Relaxed surfaces of ZrAl2Ru3 (Cmmm)

Miller indices refer to the conventional cell with roughly a = 13.0 Å, b = 4.3 Å, c = 3.1 Å. A slab's termination, or an adsorbate's site, needn't be the most stable one. Unless it was free, the lattice is the bulk crystal's, which may come from another functional.

A (311) slab (8 Al, 12 Ru and 4 Zr atoms), relaxed in RPBE:
24
Lattice="5.4186 0 0 0.0703 7.5878 0 0 0 21.7528" pbc="T T F"
Zr 1.874 1.332 7.433
Ru 4.533 1.317 7.585
Ru 1.108 6.163 7.632
Al 3.819 6.343 7.583
Al 5.349 3.784 7.663
Ru 2.678 3.921 7.749
Zr 0.076 7.576 9.717
Ru 2.77 7.578 9.713
Al 3.624 2.501 9.776
Ru 0.949 2.58 9.79
Ru 4.523 4.965 9.806
Al 1.816 5.049 9.88
Al 1.82 1.233 11.873
Ru 4.532 1.316 11.947
Ru 2.687 3.702 11.963
Al 5.431 3.781 11.977
Ru 0.936 6.292 12.04
Zr 3.63 6.294 12.036
Ru 0.958 2.361 14.004
Ru 2.528 0.118 14.12
Al 3.705 2.498 14.09
Ru 4.521 4.964 14.168
Al 5.306 7.527 14.169
Zr 1.762 4.949 14.32

A (311) slab with N added as an adsorbate (8 Al, 1 N, 12 Ru and 4 Zr atoms), relaxed in RPBE with the first 12 atoms held:
25
Lattice="5.4186 0 0 0.0703 7.5878 0 0 0 21.7528" pbc="T T F"
Zr 1.874 1.332 6.183
Ru 4.533 1.317 6.335
Al 3.819 6.343 6.333
Al 5.349 3.784 6.413
Ru 1.108 6.163 6.382
Ru 2.678 3.921 6.499
Al 3.624 2.501 8.526
Ru 0.949 2.58 8.54
Zr 0.076 7.576 8.467
Ru 2.77 7.578 8.463
Al 1.816 5.049 8.63
Ru 4.523 4.965 8.556
Al 1.785 1.254 10.627
Ru 4.483 1.309 10.721
Ru 2.699 3.713 10.729
Al 5.444 3.756 10.726
Zr 3.629 6.279 10.739
Ru 0.939 6.266 10.812
Al 0.047 0.052 12.79
Ru 0.965 2.401 12.801
Al 3.694 2.536 12.873
Ru 2.713 0.047 12.991
Ru 4.443 5.1 13.016
Zr 1.66 4.87 13.167
N 3.222 6.154 14.054

A (311) slab with N added as an adsorbate (8 Al, 1 N, 12 Ru and 4 Zr atoms), relaxed in RPBE with the first 12 atoms held:
25
Lattice="5.4186 0 0 0.0703 7.5878 0 0 0 21.7528" pbc="T T F"
Zr 1.874 1.332 6.183
Ru 4.533 1.317 6.335
Al 3.819 6.343 6.333
Al 5.349 3.784 6.413
Ru 1.108 6.163 6.382
Ru 2.678 3.921 6.499
Al 3.624 2.501 8.526
Ru 0.949 2.58 8.54
Zr 0.076 7.576 8.467
Ru 2.77 7.578 8.463
Al 1.816 5.049 8.63
Ru 4.523 4.965 8.556
Al 1.817 1.227 10.626
Ru 4.552 1.329 10.742
Ru 2.678 3.72 10.743
Al 5.436 3.785 10.704
Zr 3.618 6.32 10.739
Ru 0.922 6.274 10.805
Al 3.442 2.419 12.79
Ru 2.534 0.042 12.879
Ru 0.794 2.389 12.884
Al 5.315 7.499 12.925
Ru 4.534 4.858 12.982
Zr 1.87 5.062 13.157
N 0.241 3.74 14.032

A (010) slab (8 Al, 12 Ru and 4 Zr atoms), relaxed in RPBE:
24
Lattice="3.1687 0 0 0 13.0705 0 0 0 21.5932" pbc="T T F"
Zr 0 0 7.393
Ru 1.584 6.535 7.51
Ru 1.584 2.243 7.571
Al 0 4.38 7.634
Al 0 8.69 7.634
Ru 1.584 10.827 7.571
Ru 1.584 0 9.603
Al 0 2.141 9.674
Zr 0 6.535 9.674
Al 0 10.929 9.674
Ru 1.584 4.257 9.781
Ru 1.584 8.813 9.781
Ru 1.584 2.278 11.812
Ru 1.584 10.792 11.812
Zr 0 0 11.92
Al 0 4.394 11.919
Al 0 8.676 11.919
Ru 1.584 6.535 11.99
Al 0 2.155 13.96
Ru 1.584 4.292 14.022
Ru 1.584 8.778 14.022
Al 0 10.915 13.96
Ru 1.584 0 14.084
Zr 0 6.535 14.2

A (010) slab with N added as an adsorbate (16 Al, 1 N, 24 Ru and 8 Zr atoms), relaxed in RPBE with the first 24 atoms held:
49
Lattice="6.3375 0 0 0 13.0705 0 0 0 21.5932" pbc="T T F"
Zr 0 0 6.143
Zr 3.169 0 6.143
Ru 1.584 2.243 6.321
Ru 4.753 2.243 6.321
Ru 1.584 6.535 6.26
Ru 4.753 6.535 6.26
Ru 1.584 10.827 6.321
Ru 4.753 10.827 6.321
Al 0 4.38 6.384
Al 3.169 4.38 6.384
Al 0 8.69 6.384
Al 3.169 8.69 6.384
Ru 1.584 0 8.353
Ru 4.753 0 8.353
Al 0 2.141 8.424
Al 3.169 2.141 8.424
Zr 0 6.535 8.424
Zr 3.169 6.535 8.424
Al 0 10.929 8.424
Al 3.169 10.929 8.424
Ru 1.584 4.257 8.531
Ru 4.753 4.257 8.531
Ru 1.584 8.813 8.531
Ru 4.753 8.813 8.531
Zr 0 0.024 10.647
Ru 1.583 2.267 10.553
Ru 4.755 2.267 10.553
Al 3.169 4.384 10.641
Al 0 8.692 10.627
Al 3.169 8.693 10.62
Ru 1.581 10.794 10.617
Ru 4.756 10.794 10.617
Al 0 4.378 10.665
Zr 3.169 13.062 10.658
Ru 1.572 6.551 10.771
Ru 4.765 6.551 10.771
Al 3.169 2.128 12.703
Al 0 2.157 12.713
Al 0 11.079 12.721
Ru 1.598 0.048 12.847
Ru 4.74 0.048 12.847
Ru 1.631 4.229 12.766
Ru 4.707 4.229 12.766
Ru 1.499 8.865 12.831
Ru 4.839 8.865 12.831
Al 3.169 10.975 12.785
Zr 3.169 6.504 12.894
Zr 0 6.288 13.044
N 0 8.348 13.852

A (010) slab with N added as an adsorbate (16 Al, 1 N, 24 Ru and 8 Zr atoms), relaxed in RPBE with the first 24 atoms held:
49
Lattice="6.3375 0 0 0 13.0705 0 0 0 21.5932" pbc="T T F"
Zr 0 0 6.143
Zr 3.169 0 6.143
Ru 1.584 2.243 6.321
Ru 4.753 2.243 6.321
Ru 1.584 6.535 6.26
Ru 4.753 6.535 6.26
Ru 1.584 10.827 6.321
Ru 4.753 10.827 6.321
Al 0 4.38 6.384
Al 3.169 4.38 6.384
Al 0 8.69 6.384
Al 3.169 8.69 6.384
Ru 1.584 0 8.353
Ru 4.753 0 8.353
Al 0 2.141 8.424
Al 3.169 2.141 8.424
Zr 0 6.535 8.424
Zr 3.169 6.535 8.424
Al 0 10.929 8.424
Al 3.169 10.929 8.424
Ru 1.584 4.257 8.531
Ru 4.753 4.257 8.531
Ru 1.584 8.813 8.531
Ru 4.753 8.813 8.531
Ru 1.584 2.286 10.544
Ru 1.584 10.813 10.548
Zr 3.17 0.005 10.646
Zr 6.336 0.005 10.646
Ru 4.753 2.279 10.565
Ru 4.753 10.803 10.557
Al 3.18 4.403 10.704
Al 6.326 4.403 10.704
Ru 1.584 6.539 10.746
Al 0.021 8.682 10.659
Al 3.148 8.682 10.659
Ru 4.753 6.538 10.772
Al 0.028 2.127 12.696
Al 3.141 2.127 12.696
Ru 1.584 4.253 12.728
Ru 4.753 8.901 12.714
Al 0.01 10.966 12.718
Al 3.158 10.966 12.718
Ru 1.584 0.014 12.832
Ru 1.584 8.9 12.791
Ru 4.753 13.062 12.825
Ru 4.753 4.152 12.861
Zr 3.179 6.662 13.035
Zr 6.327 6.662 13.035
N 4.753 5.664 14.014
